Relaxed structures from a DFT study of gaseous TaCl4(NEtMe); name: tetrachloro(ethylmethylamido)tantalum

They can include metastable forms and fragments. An ion may have rearranged or come apart. Learned potentials proposed many of the starting structures.

The neutral form of TaCl4(NEtMe) (3 C, 4 Cl, 8 H, 1 N and 1 Ta atoms, singlet), relaxed in ωB97X-D3(BJ):
17
pbc="F F F"
Ta -0.294 0.604 1.877
Cl -1.194 -1.526 2.23
Cl 1.519 -0.037 3.16
Cl -2.458 1.411 2.051
Cl 0.451 2.804 2.123
C -0.442 -1.551 -1.401
C -0.815 -0.155 -0.918
N 0.154 0.391 0.046
C 1.457 0.774 -0.494
H -0.36 -2.242 -0.549
H 0.511 -1.555 -1.951
H -1.221 -1.93 -2.08
H -0.888 0.558 -1.758
H -1.804 -0.178 -0.436
H 2.102 1.163 0.303
H 1.325 1.564 -1.252
H 1.956 -0.094 -0.951

The cation of TaCl4(NEtMe) (3 C, 4 Cl, 8 H, 1 N and 1 Ta atoms, charge +1, doublet), relaxed in ωB97X-D3(BJ):
17
pbc="F F F"
Ta -1.39 1.045 -0.661
Cl -0.086 0.733 -2.52
Cl -2.052 0.693 1.504
Cl -1.097 3.244 -0.496
Cl -3.35 0.632 -1.623
C 1.559 1.043 0.76
C 1.16 -0.414 0.59
N -0.123 -0.574 -0.058
C -0.584 -1.918 -0.323
H 1.663 1.552 -0.211
H 2.536 1.104 1.259
H 0.843 1.588 1.395
H 1.901 -0.976 -0.009
H 1.095 -0.936 1.564
H 0.112 -2.407 -1.027
H -1.593 -1.913 -0.76
H -0.595 -2.497 0.616

The anion of TaCl4(NEtMe) (3 C, 4 Cl, 8 H, 1 N and 1 Ta atoms, charge -1, doublet), relaxed in ωB97X-D3(BJ):
17
pbc="F F F"
Ta -0.57 -0.118 1.974
Cl 0.691 -1.955 2.784
Cl 0.886 1.391 3.207
Cl -2.174 -1.725 1.094
Cl -2.375 1.322 2.52
C -0.223 -1.023 -1.834
C -0.63 0.216 -1.038
N 0.123 0.384 0.207
C 1.445 0.948 -0.037
H -0.405 -1.925 -1.23
H 0.842 -0.999 -2.115
H -0.816 -1.101 -2.762
H -0.493 1.127 -1.656
H -1.7 0.152 -0.799
H 2.009 1.024 0.899
H 1.367 1.963 -0.475
H 2.024 0.32 -0.74
